Relaxed structures from a DFT study of Mn substituting for Si at the Σ11 (113)[1-10] symmetric tilt grain boundary in fluorite CoSi2

They can include metastable forms and reference structures, such as a clean host or a free molecule. Learned potentials proposed many of the starting structures, and made any amorphous part.

A periodic cell (Co60MnSi119, net moment 4.6 μB), relaxed in r2SCAN with the first 26 atoms held:
180
Lattice="9.3966 6.233 0 -5.638 6.233 0 0 0 24.167" pbc="T T T"
Si -1.751 3.025 0.036
Si 1.753 2.995 0.038
Si 3.632 9.229 0.038
Si 0.128 9.258 0.036
Si -3.774 4.719 1.103
Si 3.744 4.719 1.103
Si 0.012 4.784 1.135
Si 1.891 11.017 1.135
Si -1.89 6.442 1.382
Si 5.627 6.442 1.382
Si 0.009 0.153 1.489
Si 1.889 6.386 1.489
Si 1.903 6.186 22.574
Si 3.783 12.419 22.574
Si -1.891 6.326 22.694
Si 5.626 6.326 22.694
Co -0.003 2.228 22.853
Co 1.876 8.461 22.853
Si -3.765 4.527 23.04
Si 3.752 4.527 23.04
Si -0.001 4.692 23.037
Si 1.878 10.925 23.037
Co -3.831 6.83 24.094
Co 3.687 6.83 24.094
Co 0.06 6.886 24.142
Co 7.578 6.886 24.142
Co -1.873 4.111 2.032
Co 5.644 4.111 2.032
Co 1.87 4.047 2.055
Co 3.749 10.279 2.052
Si 1.882 1.768 2.289
Si -0.001 8.034 2.285
Si 3.761 8.001 2.288
Si 7.516 8.034 2.285
Si -0.012 3.496 3.291
Si 3.768 3.494 3.276
Si 1.867 9.725 3.287
Si 5.647 9.724 3.272
Co -0.004 1.218 3.481
Co -1.874 7.446 3.451
Co 1.876 7.449 3.481
Co 5.642 7.444 3.45
Si 1.877 5.196 4.048
Si 3.756 11.431 4.042
Si -1.878 5.204 4.053
Si 5.638 5.202 4.054
Si -3.753 6.886 4.723
Si -0.007 6.897 4.744
Si 3.764 6.884 4.721
Si 7.51 6.896 4.743
Co -3.761 4.633 5.243
Co 0 4.643 5.262
Co 3.757 4.635 5.254
Co 1.879 10.873 5.254
Si -1.876 8.56 5.546
Si 5.641 8.56 5.545
Si -0.006 2.336 5.551
Si 1.874 8.567 5.552
Si -1.885 4.067 6.43
Si 1.879 4.069 6.439
Si 5.637 4.064 6.433
Si 3.758 10.292 6.425
Co 1.875 1.758 6.724
Co 3.755 7.982 6.724
Co -0.001 8.003 6.762
Co 7.517 8.005 6.762
Si -3.777 5.747 7.234
Si 7.533 5.749 7.24
Si 0.01 5.747 7.257
Si 3.749 5.739 7.255
Si -1.887 7.44 7.95
Si 0.003 1.203 7.951
Si 1.881 7.431 7.957
Si 5.631 7.435 7.952
Co -1.895 5.203 8.473
Co 1.877 5.184 8.528
Co 5.649 5.196 8.479
Co 3.757 11.416 8.502
Si -1.881 2.917 8.733
Si 1.878 2.877 8.678
Si -0.006 9.14 8.74
Si 3.761 9.095 8.673
Si -3.685 4.614 9.684
Si -0.086 4.639 9.674
Si 3.847 4.62 9.689
Si 1.809 10.854 9.672
Co 0.029 2.351 9.99
Co -1.917 8.544 9.993
Co 5.621 8.544 9.998
Co 1.902 8.567 10.002
Si -0.022 0.072 10.481
Si 1.848 6.298 10.536
Si -1.91 6.188 10.555
Si 5.687 6.182 10.562
Co 1.884 4.038 10.816
Co 3.758 10.243 10.757
Si 1.874 1.584 10.957
Si 3.775 7.795 10.95
Si -0.017 7.965 10.959
Si 7.524 7.962 10.951
Co -0.085 5.648 11.915
Co 3.868 5.591 11.964
Co 7.618 5.66 12
Si 3.697 3.235 12.121
Si 0.08 3.278 12.127
Co -3.859 5.608 12.054
Si 1.999 9.489 12.115
Si 5.487 9.452 12.121
Si 1.866 1.482 13.222
Si 0.025 7.705 13.206
Si 3.738 7.658 13.237
Si 7.531 7.764 13.183
Mn 1.877 5.959 13.404
Si -1.898 6.034 13.463
Si 5.677 6.039 13.465
Si 3.75 12.338 13.576
Co 0.002 2.194 14.146
Co -1.881 8.357 14.123
Co 5.632 8.372 14.117
Co 1.887 8.478 14.132
Si -3.764 4.448 14.368
Si -0.004 4.486 14.392
Si 3.764 4.451 14.377
Si 1.882 10.729 14.363
Si 1.894 2.742 15.382
Si -1.891 2.755 15.363
Si -0.011 8.992 15.354
Si 3.77 8.99 15.372
Co -1.896 5.033 15.544
Co 5.644 5.04 15.544
Co 1.888 5.002 15.623
Co 3.762 11.268 15.568
Si 0.002 1.054 16.138
Si -1.884 7.276 16.144
Si 1.88 7.277 16.093
Si 5.639 7.283 16.14
Si -3.756 5.581 16.837
Si -0.007 5.597 16.815
Si 3.77 5.583 16.841
Si 7.516 5.599 16.812
Co -0.001 7.849 17.333
Co 3.759 7.839 17.342
Co 7.517 7.85 17.34
Co 1.881 1.598 17.356
Si -1.887 3.924 17.637
Si 5.635 3.922 17.634
Si 3.765 10.146 17.64
Si 1.887 3.904 17.659
Si -0.001 2.187 18.52
Si -1.874 8.414 18.528
Si 1.879 8.418 18.507
Si 5.638 8.413 18.527
Co -0.003 4.496 18.818
Co 1.882 10.729 18.811
Co -3.759 4.477 18.856
Co 3.766 4.477 18.861
Si -3.766 6.732 19.346
Si 0.008 6.741 19.33
Si 3.751 6.736 19.335
Si 7.524 6.74 19.334
Si -1.875 5.051 20.043
Si 1.876 5.051 20.037
Si 5.649 5.051 20.042
Si 3.753 11.283 20.038
Co -0.001 1.067 20.594
Co -1.876 7.288 20.592
Co 1.879 7.301 20.591
Co 5.64 7.288 20.591
Si 3.766 3.344 20.83
Si -0.008 3.384 20.764
Si 1.872 9.616 20.759
Si 5.643 9.577 20.829
Si 1.952 1.623 21.768
Si -0.079 7.878 21.784
Si 3.83 7.856 21.765
Si 7.437 7.878 21.785
Co 1.85 3.908 22.082
Co -1.855 3.959 22.098
Co 5.663 3.96 22.098
Co 3.729 10.141 22.082

A periodic cell (Co60MnSi119, net moment 2.6 μB), relaxed in r2SCAN with the first 26 atoms held:
180
Lattice="9.3966 6.233 0 -5.638 6.233 0 0 0 24.167" pbc="T T T"
Si -1.751 3.025 0.036
Si 1.753 2.995 0.038
Si 3.632 9.229 0.038
Si 0.128 9.258 0.036
Si -3.774 4.719 1.103
Si 3.744 4.719 1.103
Si 0.012 4.784 1.135
Si 1.891 11.017 1.135
Si -1.89 6.442 1.382
Si 5.627 6.442 1.382
Si 0.009 0.153 1.489
Si 1.889 6.386 1.489
Si 1.903 6.186 22.574
Si 3.783 12.419 22.574
Si -1.891 6.326 22.694
Si 5.626 6.326 22.694
Co -0.003 2.228 22.853
Co 1.876 8.461 22.853
Si -3.765 4.527 23.04
Si 3.752 4.527 23.04
Si -0.001 4.692 23.037
Si 1.878 10.925 23.037
Co -3.831 6.83 24.094
Co 3.687 6.83 24.094
Co 0.06 6.886 24.142
Co 7.578 6.886 24.142
Co -1.873 4.109 2.031
Co 5.644 4.109 2.031
Co 1.869 4.045 2.054
Co 3.749 10.278 2.054
Si 1.882 1.766 2.287
Si -0.001 8.032 2.285
Si 3.762 7.999 2.288
Si 7.516 8.032 2.285
Si -0.013 3.49 3.288
Si 3.768 3.489 3.273
Si 1.867 9.723 3.289
Si 5.648 9.722 3.273
Co -0.003 1.213 3.481
Co -1.874 7.441 3.451
Co 1.876 7.446 3.481
Co 5.643 7.441 3.451
Si 1.877 5.191 4.047
Si 3.757 11.424 4.047
Si -1.878 5.198 4.053
Si 5.64 5.198 4.053
Si -3.753 6.878 4.719
Si -0.006 6.89 4.742
Si 3.764 6.877 4.719
Si 7.511 6.89 4.742
Co -3.758 4.627 5.249
Co 3.76 4.627 5.249
Co -0.003 4.634 5.26
Co 1.877 10.867 5.259
Si -1.874 8.553 5.544
Si 5.644 8.553 5.544
Si -0.006 2.327 5.552
Si 1.875 8.56 5.552
Si -1.883 4.059 6.439
Si 1.879 4.052 6.426
Si 5.635 4.058 6.439
Si 3.759 10.285 6.426
Co 1.879 1.742 6.721
Co 3.759 7.974 6.721
Co -0.002 7.993 6.762
Co 7.515 7.993 6.763
Si -3.767 5.732 7.244
Si 3.752 5.731 7.245
Si 7.525 5.736 7.249
Si 0.007 5.736 7.251
Si 0.004 1.187 7.946
Si -1.887 7.421 7.949
Si 1.884 7.42 7.945
Si 5.631 7.42 7.95
Co -1.883 5.185 8.501
Co 1.879 5.171 8.502
Co 5.636 5.183 8.501
Co 3.759 11.404 8.502
Si -1.885 2.894 8.737
Si 1.886 2.854 8.67
Si -0.006 9.125 8.738
Si 3.766 9.087 8.669
Si -3.68 4.595 9.691
Si -0.072 4.616 9.675
Si 3.838 4.593 9.692
Si 1.808 10.847 9.674
Co 0.028 2.331 9.99
Co -1.905 8.511 10.005
Co 5.614 8.513 10.005
Co 1.91 8.563 9.988
Si -0.024 0.053 10.481
Si 1.855 6.286 10.482
Si -1.868 6.146 10.604
Si 5.65 6.149 10.599
Co 1.883 4.008 10.762
Co 3.761 10.241 10.762
Si 1.878 1.546 10.943
Si 3.76 7.776 10.943
Si 7.524 7.942 10.949
Si 0.008 7.945 10.955
Co -3.828 5.586 12.048
Co 0.075 5.634 12.001
Co 7.588 5.64 12.008
Si 0.121 3.242 12.116
Si 3.632 3.215 12.109
Co 3.706 5.584 12.053
Si 5.512 9.449 12.112
Si 2.007 9.476 12.113
Si 1.858 1.457 13.208
Si 0.016 7.732 13.183
Si 3.754 7.692 13.208
Si 7.533 7.757 13.179
Si -1.879 6.02 13.45
Si 5.653 6.037 13.453
Si 1.882 6.076 13.563
Si 3.743 12.32 13.571
Co 0.005 2.195 14.134
Co -1.903 8.351 14.096
Co 1.908 8.414 14.123
Co 5.635 8.368 14.109
Si -3.758 4.444 14.364
Si 3.754 4.44 14.366
Si -0.002 4.474 14.373
Si 1.879 10.703 14.376
Mn -0.01 9.006 15.337
Si 1.884 2.749 15.371
Si -1.888 2.751 15.357
Si 3.777 8.986 15.37
Co -1.884 5.029 15.531
Co 5.632 5.076 15.543
Co 1.877 5.026 15.569
Co 3.768 11.267 15.568
Si 0.006 1.056 16.135
Si -1.887 7.28 16.134
Si 1.883 7.286 16.132
Si 5.635 7.299 16.145
Si -3.748 5.591 16.828
Si -0.007 5.599 16.808
Si 3.756 5.6 16.832
Si 7.516 5.609 16.81
Co -0.002 7.859 17.344
Co 7.519 7.854 17.338
Co 1.88 1.613 17.352
Co 3.762 7.854 17.353
Si -1.882 3.927 17.627
Si 1.88 3.917 17.64
Si 5.631 3.937 17.643
Si 3.769 10.157 17.641
Si 0 2.194 18.519
Si -1.882 8.419 18.535
Si 1.881 8.424 18.525
Si 5.644 8.418 18.53
Co -0.004 4.504 18.812
Co 1.888 10.739 18.812
Co -3.75 4.484 18.852
Co 3.75 4.492 18.854
Si -3.767 6.741 19.34
Si 0.007 6.748 19.331
Si 3.749 6.745 19.343
Si 7.527 6.747 19.336
Si -1.871 5.059 20.044
Si 1.869 5.059 20.039
Si 5.644 5.052 20.035
Si 3.76 11.289 20.038
Co 0.001 1.069 20.595
Co -1.876 7.292 20.594
Co 1.875 7.305 20.596
Co 5.641 7.289 20.592
Si -0.005 3.386 20.761
Si 3.762 3.351 20.826
Si 1.873 9.622 20.761
Si 5.642 9.58 20.827
Si 1.951 1.624 21.767
Si -0.08 7.881 21.784
Si 3.83 7.857 21.766
Si 7.439 7.877 21.783
Co 1.849 3.91 22.083
Co -1.854 3.959 22.094
Co 5.663 3.962 22.094
Co 3.73 10.142 22.082

A periodic cell (Co60MnSi119, net moment 5.4 μB), relaxed in r2SCAN with the first 26 atoms held:
180
Lattice="9.3966 6.233 0 -5.638 6.233 0 0 0 24.167" pbc="T T T"
Si -1.751 3.025 0.036
Si 1.753 2.995 0.038
Si 3.632 9.229 0.038
Si 0.128 9.258 0.036
Si -3.774 4.719 1.103
Si 3.744 4.719 1.103
Si 0.012 4.784 1.135
Si 1.891 11.017 1.135
Si -1.89 6.442 1.382
Si 5.627 6.442 1.382
Si 0.009 0.153 1.489
Si 1.889 6.386 1.489
Si 1.903 6.186 22.574
Si 3.783 12.419 22.574
Si -1.891 6.326 22.694
Si 5.626 6.326 22.694
Co -0.003 2.228 22.853
Co 1.876 8.461 22.853
Si -3.765 4.527 23.04
Si 3.752 4.527 23.04
Si -0.001 4.692 23.037
Si 1.878 10.925 23.037
Co -3.831 6.83 24.094
Co 3.687 6.83 24.094
Co 0.06 6.886 24.142
Co 7.578 6.886 24.142
Co -1.873 4.109 2.031
Co 5.644 4.11 2.031
Co 1.87 4.045 2.055
Co 3.748 10.278 2.055
Si 1.884 1.766 2.288
Si 0 8.032 2.286
Si 3.76 7.999 2.289
Si 7.515 8.032 2.287
Si -0.013 3.491 3.289
Si 3.769 3.489 3.274
Si 1.866 9.724 3.293
Si 5.648 9.722 3.274
Co -0.003 1.214 3.481
Co -1.872 7.441 3.452
Co 1.876 7.447 3.483
Co 5.639 7.441 3.452
Si 1.88 5.192 4.05
Si 3.756 11.425 4.048
Si -1.877 5.199 4.054
Si 5.64 5.198 4.055
Si -3.752 6.876 4.717
Si -0.003 6.891 4.75
Si 3.762 6.88 4.729
Si 7.509 6.892 4.742
Co -3.758 4.626 5.249
Co 3.762 4.627 5.249
Co -0.002 4.635 5.259
Co 1.877 10.87 5.263
Si -1.866 8.553 5.546
Si 5.635 8.555 5.546
Si -0.004 2.328 5.55
Si 1.875 8.562 5.56
Si 1.882 4.049 6.426
Si -1.879 4.064 6.442
Si 5.633 4.066 6.448
Si 3.759 10.292 6.429
Co 1.885 1.737 6.716
Co 3.75 7.98 6.734
Co 0.008 7.996 6.77
Co 7.51 7.999 6.757
Si -3.759 5.731 7.246
Si 3.743 5.735 7.246
Si 0.016 5.736 7.258
Si 7.518 5.745 7.253
Si 0.001 1.197 7.934
Si -1.875 7.417 7.944
Si 1.88 7.419 8.011
Si 5.629 7.442 7.956
Co 1.885 5.126 8.488
Co -1.869 5.183 8.507
Co 5.617 5.212 8.506
Co 3.761 11.424 8.503
Si 1.891 2.835 8.669
Si -1.883 2.899 8.736
Si 3.766 9.113 8.671
Si -0.015 9.156 8.738
Si -3.678 4.608 9.685
Si -0.045 4.646 9.73
Si 3.816 4.623 9.744
Si 1.802 10.898 9.676
Co 0.01 2.319 9.974
Co -1.889 8.494 9.987
Co 5.614 8.54 10.011
Co 1.905 8.666 9.984
Si -0.039 0.07 10.49
Si -1.871 6.15 10.608
Si 5.657 6.168 10.613
Mn 1.867 6.263 10.588
Co 1.883 3.858 10.806
Co 3.77 10.279 10.77
Si 1.882 1.518 10.914
Si 3.751 7.806 10.931
Si 0.021 7.947 10.93
Si 7.514 7.961 10.956
Co 7.606 5.678 12.026
Si 0.007 3.245 12.118
Si 3.767 3.203 12.109
Co -0.047 5.605 12.081
Co 3.806 5.558 12.096
Co -3.847 5.65 12.075
Si 2.015 9.496 12.121
Si 5.48 9.467 12.122
Si 1.867 1.53 13.204
Si 0.009 7.75 13.184
Si 3.756 7.695 13.21
Si 7.531 7.772 13.194
Si -1.901 6.059 13.5
Si 1.876 6.051 13.492
Si 5.671 6.053 13.497
Si 3.75 12.349 13.589
Co -1.884 8.374 14.13
Co 1.889 8.422 14.126
Co 5.636 8.396 14.121
Co 0.007 2.202 14.152
Si -3.762 4.467 14.374
Si -0.017 4.494 14.369
Si 3.772 4.454 14.367
Si 1.882 10.707 14.375
Si -1.888 2.767 15.37
Si 1.89 2.763 15.376
Si -0.001 8.988 15.36
Si 3.765 8.987 15.373
Co 1.885 5.041 15.546
Co -1.894 5.043 15.557
Co 5.645 5.037 15.551
Co 3.759 11.267 15.572
Si 0.002 1.057 16.139
Si -1.88 7.285 16.146
Si 1.882 7.29 16.126
Si 5.636 7.284 16.136
Si -3.759 5.592 16.839
Si 0 5.6 16.8
Si 3.764 5.587 16.821
Si 7.516 5.602 16.816
Co 1.881 1.617 17.349
Co 3.76 7.842 17.346
Co 0.003 7.85 17.339
Co 7.515 7.852 17.34
Si -1.888 3.927 17.64
Si 1.885 3.927 17.632
Si 5.635 3.923 17.635
Si 3.763 10.149 17.642
Si 0 2.193 18.517
Si -1.875 8.419 18.528
Si 1.881 8.423 18.515
Si 5.64 8.418 18.528
Co 0.002 4.502 18.807
Co 3.76 4.484 18.848
Co 1.881 10.733 18.815
Co -3.76 4.484 18.857
Si -3.766 6.741 19.339
Si 0.008 6.744 19.334
Si 3.752 6.739 19.338
Si 7.524 6.744 19.335
Si -1.872 5.054 20.041
Si 1.875 5.054 20.034
Si 5.644 5.053 20.039
Si 3.753 11.288 20.041
Co -0.001 1.071 20.592
Co -1.876 7.292 20.591
Co 1.879 7.301 20.592
Co 5.64 7.29 20.592
Si 3.764 3.349 20.824
Si -0.007 3.388 20.759
Si 1.873 9.618 20.762
Si 5.643 9.58 20.828
Si 1.952 1.625 21.766
Si -0.079 7.879 21.783
Si 3.83 7.857 21.765
Si 7.438 7.879 21.784
Co 1.85 3.909 22.081
Co -1.854 3.96 22.096
Co 5.662 3.961 22.096
Co 3.729 10.141 22.083

A periodic cell (Co60MnSi119, net moment 4.5 μB), relaxed in r2SCAN with the first 26 atoms held:
180
Lattice="9.3966 6.233 0 -5.638 6.233 0 0 0 24.167" pbc="T T T"
Si -1.751 3.025 0.036
Si 1.753 2.995 0.038
Si 3.632 9.229 0.038
Si 0.128 9.258 0.036
Si -3.774 4.719 1.103
Si 3.744 4.719 1.103
Si 0.012 4.784 1.135
Si 1.891 11.017 1.135
Si -1.89 6.442 1.382
Si 5.627 6.442 1.382
Si 0.009 0.153 1.489
Si 1.889 6.386 1.489
Si 1.903 6.186 22.574
Si 3.783 12.419 22.574
Si -1.891 6.326 22.694
Si 5.626 6.326 22.694
Co -0.003 2.228 22.853
Co 1.876 8.461 22.853
Si -3.765 4.527 23.04
Si 3.752 4.527 23.04
Si -0.001 4.692 23.037
Si 1.878 10.925 23.037
Co -3.831 6.83 24.094
Co 3.687 6.83 24.094
Co 0.06 6.886 24.142
Co 7.578 6.886 24.142
Co -1.874 4.109 2.03
Co 5.644 4.11 2.032
Co 1.871 4.047 2.055
Co 3.75 10.277 2.051
Si 1.883 1.768 2.288
Si -0.001 8.033 2.286
Si 3.763 7.999 2.288
Si 7.516 8.032 2.286
Si -0.013 3.494 3.287
Si 3.769 3.497 3.28
Si 1.869 9.72 3.283
Si 5.648 9.72 3.273
Co -0.001 1.217 3.48
Co -1.876 7.447 3.451
Co 1.879 7.445 3.481
Co 5.642 7.44 3.452
Si -1.881 5.204 4.049
Si 3.767 11.429 4.039
Si 1.879 5.192 4.052
Si 5.644 5.197 4.058
Si -3.752 6.883 4.725
Si -0.005 6.895 4.741
Si 3.765 6.879 4.726
Si 7.514 6.891 4.743
Co -3.757 4.629 5.247
Co 1.895 10.867 5.245
Co -0.008 4.642 5.253
Co 3.76 4.635 5.265
Si 0.003 2.337 5.548
Si -1.876 8.559 5.543
Si 5.643 8.553 5.546
Si 1.878 8.562 5.552
Si -1.882 4.064 6.438
Si 1.87 4.059 6.428
Si 5.653 4.065 6.43
Si 3.764 10.281 6.429
Co 1.882 1.753 6.728
Co 3.757 7.969 6.73
Co -0.005 8.004 6.756
Co 7.527 8.006 6.753
Si -3.764 5.737 7.24
Si -0.009 5.745 7.246
Si 7.558 5.747 7.232
Si 3.754 5.711 7.301
Si 0.01 1.192 7.948
Si -1.884 7.415 7.939
Si 5.646 7.435 7.949
Si 1.87 7.423 7.952
Co -1.893 5.181 8.502
Co 1.813 5.171 8.499
Co 5.716 5.205 8.461
Co 3.778 11.399 8.507
Si -1.893 2.891 8.738
Si 1.909 2.872 8.697
Si -0.011 9.144 8.748
Si 3.768 9.079 8.681
Si -3.679 4.595 9.705
Si -0.096 4.602 9.685
Si 1.825 10.824 9.676
Mn 3.85 4.632 9.773
Co -0.007 2.303 9.988
Co -1.899 8.428 10.002
Co 1.924 8.543 10.006
Co 5.61 8.531 10.019
Si -0.035 0.046 10.497
Si 1.865 6.236 10.512
Si -1.875 6.135 10.626
Si 5.69 6.15 10.595
Co 1.792 3.942 10.822
Co 3.767 10.246 10.775
Si 1.864 1.534 10.935
Si 3.77 7.732 10.939
Si 0.017 7.903 10.941
Si 7.505 7.93 10.963
Co 0.036 5.634 12.048
Co 7.593 5.644 12.039
Si 0.043 3.235 12.135
Si 3.673 3.225 12.092
Co -3.838 5.618 12.079
Si 2.007 9.473 12.12
Si 5.497 9.459 12.127
Co 3.712 5.594 12.166
Si 1.861 1.5 13.216
Si 3.747 7.713 13.22
Si 0.004 7.77 13.182
Si 7.526 7.759 13.2
Si -1.88 6.053 13.481
Si 5.651 6.05 13.501
Si 1.859 6.092 13.58
Si 3.745 12.334 13.59
Co -1.89 8.382 14.116
Co 1.883 8.432 14.139
Co 5.631 8.389 14.125
Co 0 2.194 14.157
Si -3.76 4.463 14.373
Si -0.01 4.484 14.376
Si 3.754 4.456 14.372
Si 1.873 10.714 14.375
Si -1.894 2.764 15.37
Si 1.888 2.76 15.379
Si -0.014 8.992 15.361
Si 3.763 8.988 15.38
Co -1.89 5.044 15.547
Co 1.873 5.034 15.58
Co 5.634 5.036 15.556
Co 3.758 11.264 15.577
Si -0.001 1.052 16.144
Si -1.884 7.286 16.138
Si 1.877 7.287 16.133
Si 5.632 7.281 16.14
Si -3.757 5.588 16.836
Si -0.011 5.602 16.811
Si 3.76 5.586 16.831
Si 7.51 5.6 16.815
Co -0.004 7.852 17.339
Co 7.512 7.851 17.342
Co 1.88 1.61 17.351
Co 3.757 7.842 17.35
Si -1.888 3.926 17.638
Si 1.881 3.916 17.646
Si 5.631 3.923 17.639
Si 3.762 10.148 17.646
Si -0.003 2.192 18.518
Si -1.878 8.418 18.529
Si 1.876 8.423 18.518
Si 5.637 8.417 18.53
Co -0.003 4.501 18.814
Co 1.878 10.733 18.816
Co -3.759 4.483 18.856
Co 3.758 4.483 18.855
Si -3.767 6.739 19.343
Si 0.006 6.744 19.335
Si 3.75 6.738 19.341
Si 7.523 6.743 19.336
Si -1.874 5.054 20.043
Si 1.872 5.054 20.038
Si 5.643 5.053 20.042
Si 3.752 11.286 20.04
Co -0.002 1.07 20.593
Co -1.877 7.291 20.592
Co 1.878 7.302 20.593
Co 5.639 7.291 20.593
Si 3.764 3.348 20.828
Si -0.008 3.387 20.762
Si 1.872 9.618 20.763
Si 5.643 9.58 20.828
Si 1.951 1.624 21.767
Si -0.08 7.879 21.785
Si 3.83 7.857 21.767
Si 7.437 7.879 21.785
Co 1.849 3.908 22.082
Co -1.854 3.96 22.097
Co 5.663 3.96 22.097
Co 3.729 10.141 22.082

A periodic cell (Co60MnSi119, net moment 4.5 μB), relaxed in r2SCAN with the first 26 atoms held:
180
Lattice="9.3966 6.233 0 -5.638 6.233 0 0 0 24.167" pbc="T T T"
Si -1.751 3.025 0.036
Si 1.753 2.995 0.038
Si 3.632 9.229 0.038
Si 0.128 9.258 0.036
Si -3.774 4.719 1.103
Si 3.744 4.719 1.103
Si 0.012 4.784 1.135
Si 1.891 11.017 1.135
Si -1.89 6.442 1.382
Si 5.627 6.442 1.382
Si 0.009 0.153 1.489
Si 1.889 6.386 1.489
Si 1.903 6.186 22.574
Si 3.783 12.419 22.574
Si -1.891 6.326 22.694
Si 5.626 6.326 22.694
Co -0.003 2.228 22.853
Co 1.876 8.461 22.853
Si -3.765 4.527 23.04
Si 3.752 4.527 23.04
Si -0.001 4.692 23.037
Si 1.878 10.925 23.037
Co -3.831 6.83 24.094
Co 3.687 6.83 24.094
Co 0.06 6.886 24.142
Co 7.578 6.886 24.142
Co -1.872 4.109 2.03
Co 5.645 4.11 2.031
Co 1.868 4.044 2.051
Co 3.749 10.28 2.055
Si 1.881 1.765 2.288
Si -0.001 8.034 2.285
Si 3.762 8.001 2.29
Si 7.515 8.032 2.287
Si -0.013 3.487 3.288
Si 3.765 3.488 3.268
Si 1.866 9.731 3.294
Si 5.648 9.722 3.273
Co -1.875 7.442 3.449
Co -0.005 1.211 3.483
Co 5.642 7.441 3.453
Co 1.875 7.451 3.481
Si -1.874 5.2 4.05
Si 1.869 5.197 4.039
Si 5.635 5.199 4.056
Si 3.757 11.423 4.053
Si -3.753 6.879 4.719
Si -0.009 6.89 4.743
Si 3.762 6.882 4.724
Si 7.509 6.891 4.749
Co -3.748 4.63 5.246
Co 3.743 4.63 5.234
Co -0.003 4.634 5.258
Co 1.874 10.873 5.272
Si -1.874 8.558 5.541
Si 1.865 8.566 5.548
Si 5.64 8.557 5.549
Si -0.003 2.325 5.554
Si 1.877 4.049 6.427
Si -1.88 4.056 6.444
Si 5.616 4.063 6.427
Si 3.767 10.296 6.426
Co 1.886 1.741 6.722
Co 3.743 7.995 6.721
Co -0.002 7.997 6.76
Co 7.517 7.992 6.763
Si -3.748 5.732 7.245
Si 0.006 5.738 7.248
Si 3.721 5.742 7.227
Si 7.518 5.722 7.297
Si 0.01 1.184 7.947
Si 1.878 7.405 7.941
Si 5.618 7.436 7.945
Si -1.878 7.428 7.96
Co -1.867 5.184 8.507
Co 1.861 5.154 8.508
Co 5.559 5.201 8.46
Co 3.817 11.404 8.497
Si 1.881 2.841 8.678
Si -1.878 2.884 8.745
Si 0.001 9.146 8.742
Si 3.745 9.109 8.691
Si -3.659 4.582 9.695
Si -0.077 4.601 9.692
Si 3.821 4.585 9.7
Mn 1.792 10.877 9.752
Co 0.028 2.312 10.004
Co -1.914 8.51 10.018
Co 1.91 8.487 9.986
Co 5.638 8.508 10.005
Si 9.372 6.243 10.509
Si 1.85 6.269 10.505
Si -1.863 6.143 10.618
Si 5.625 6.146 10.607
Co 1.872 4.001 10.771
Co 3.843 10.189 10.819
Si 3.777 7.765 10.94
Si -0.001 7.927 10.946
Si 1.875 1.53 10.957
Si 7.526 7.904 10.953
Co 0.069 5.636 12.03
Si 0.112 3.234 12.124
Si 3.632 3.226 12.119
Co -3.781 5.594 12.086
Co 3.686 5.609 12.08
Co 7.575 5.655 12.12
Si 5.591 9.446 12.13
Si 1.975 9.494 12.1
Si 1.875 1.471 13.226
Si 3.749 7.732 13.217
Si 0.021 7.772 13.182
Si 7.535 7.766 13.201
Si -1.859 6.046 13.485
Si 5.639 6.054 13.496
Si 1.871 6.108 13.583
Si 3.765 12.323 13.584
Co 0.014 2.2 14.148
Co -1.878 8.383 14.119
Co 1.889 8.444 14.138
Co 5.636 8.377 14.133
Si -3.751 4.455 14.378
Si 0.002 4.484 14.371
Si 3.762 4.459 14.373
Si 1.88 10.726 14.37
Si -1.881 2.759 15.37
Si 1.897 2.76 15.379
Si -0.005 8.996 15.362
Si 3.77 8.994 15.38
Co -1.876 5.04 15.548
Co 1.884 5.037 15.572
Co 5.632 5.04 15.554
Co 3.77 11.267 15.582
Si 0.004 1.054 16.139
Si -1.878 7.284 16.139
Si 1.884 7.292 16.132
Si 5.639 7.282 16.147
Si -3.746 5.589 16.836
Si 0 5.602 16.812
Si 3.764 5.589 16.835
Si 7.516 5.6 16.809
Co 1.885 1.612 17.349
Co 0.002 7.852 17.338
Co 7.52 7.85 17.344
Co 3.762 7.843 17.351
Si -1.881 3.925 17.639
Si 1.886 3.919 17.643
Si 5.633 3.925 17.638
Si 3.767 10.15 17.647
Si 0.004 2.191 18.519
Si -1.873 8.419 18.529
Si 1.881 8.425 18.517
Si 5.642 8.418 18.53
Co 0.003 4.501 18.814
Co 1.881 10.734 18.814
Co -3.754 4.483 18.857
Co 3.761 4.483 18.856
Si -3.764 6.74 19.34
Si 0.009 6.745 19.334
Si 3.752 6.739 19.342
Si 7.526 6.743 19.337
Si -1.87 5.054 20.043
Si 1.876 5.054 20.04
Si 5.646 5.054 20.042
Si 3.756 11.287 20.039
Co 0.001 1.07 20.593
Co -1.875 7.291 20.592
Co 1.88 7.304 20.593
Co 5.641 7.291 20.593
Si 3.765 3.348 20.828
Si -0.006 3.386 20.762
Si 1.872 9.62 20.762
Si 5.645 9.58 20.828
Si 1.952 1.624 21.767
Si -0.079 7.879 21.785
Si 3.831 7.857 21.768
Si 7.439 7.879 21.785
Co 1.85 3.908 22.082
Co -1.854 3.96 22.097
Co 5.663 3.96 22.097
Co 3.729 10.142 22.082
